Relaxed structures from a DFT study of gaseous Ru(NMe2)3; name: tris(dimethylamido)ruthenium

They can include metastable forms and fragments. An ion may have rearranged or come apart. Learned potentials proposed many of the starting structures.

The neutral form of Ru(NMe2)3 (6 C, 18 H, 3 N and 1 Ru atoms, doublet), relaxed in ωB97X-D3(BJ):
28
pbc="F F F"
Ru 0 0 0.001
C -1.593 -2.162 -1.155
N -1.439 -1.185 -0.098
C -2.51 -1.216 0.876
H -1.615 -3.196 -0.756
H -2.53 -2.004 -1.725
H -0.751 -2.091 -1.863
H -2.339 -0.453 1.652
H -2.576 -2.202 1.378
H -3.493 -1.012 0.409
C 2.663 -1.167 0.306
N 1.548 -0.485 0.926
C 1.748 -0.215 2.335
H 3.596 -0.573 0.375
H 2.857 -2.149 0.781
H 2.454 -1.344 -0.761
H 2.633 0.43 2.505
H 1.898 -1.148 2.912
H 0.869 0.302 2.75
C -0.615 2.854 -0.166
N -0.107 1.67 -0.828
C 0.306 1.907 -2.195
H 0.148 3.656 -0.122
H -1.502 3.264 -0.688
H -0.912 2.612 0.867
H -0.534 2.272 -2.819
H 1.116 2.66 -2.252
H 0.68 0.973 -2.645

The cation of Ru(NMe2)3 (6 C, 18 H, 3 N and 1 Ru atoms, charge +1, singlet), relaxed in ωB97X-D3(BJ):
28
pbc="F F F"
Ru 0.239 0.706 -0.146
C 1.08 -1.279 1.849
N 0.908 0.101 1.426
C 0.869 1.085 2.506
H 1.08 -1.94 0.974
H 2.04 -1.388 2.38
H 0.27 -1.582 2.535
H 1.869 1.199 2.956
H 0.585 2.077 2.107
H 0.151 0.793 3.29
C -2.389 -0.576 -0.43
N -1.57 0.602 -0.203
C -2.248 1.718 0.453
H -1.791 -1.36 -0.913
H -2.792 -0.961 0.522
H -3.237 -0.319 -1.086
H -2.774 1.389 1.364
H -2.973 2.181 -0.236
H -1.517 2.503 0.72
C 0.328 -0.323 -2.849
N 1.031 -0.077 -1.593
C 2.339 -0.724 -1.528
H -0.654 0.167 -2.844
H 0.92 0.082 -3.685
H 0.201 -1.408 -3.005
H 2.82 -0.526 -0.562
H 2.231 -1.812 -1.674
H 2.982 -0.327 -2.33

The anion of Ru(NMe2)3 (6 C, 18 H, 3 N and 1 Ru atoms, charge -1, singlet), relaxed in ωB97X-D3(BJ):
28
pbc="F F F"
Ru 0 0 0
C -1.63 -2.192 -1.133
N -1.458 -1.202 -0.096
C -2.54 -1.246 0.858
H -1.666 -3.227 -0.72
H -2.58 -2.044 -1.7
H -0.795 -2.136 -1.845
H -2.386 -0.483 1.634
H -2.617 -2.24 1.359
H -3.529 -1.056 0.377
C 2.693 -1.17 0.345
N 1.569 -0.488 0.94
C 1.794 -0.226 2.342
H 3.633 -0.574 0.424
H 2.897 -2.15 0.837
H 2.496 -1.357 -0.72
H 2.693 0.411 2.509
H 1.959 -1.165 2.922
H 0.923 0.291 2.77
C -0.611 2.885 -0.207
N -0.109 1.69 -0.843
C 0.295 1.949 -2.205
H 0.154 3.696 -0.177
H -1.496 3.303 -0.743
H -0.912 2.66 0.826
H -0.55 2.326 -2.827
H 1.1 2.719 -2.262
H 0.672 1.025 -2.665
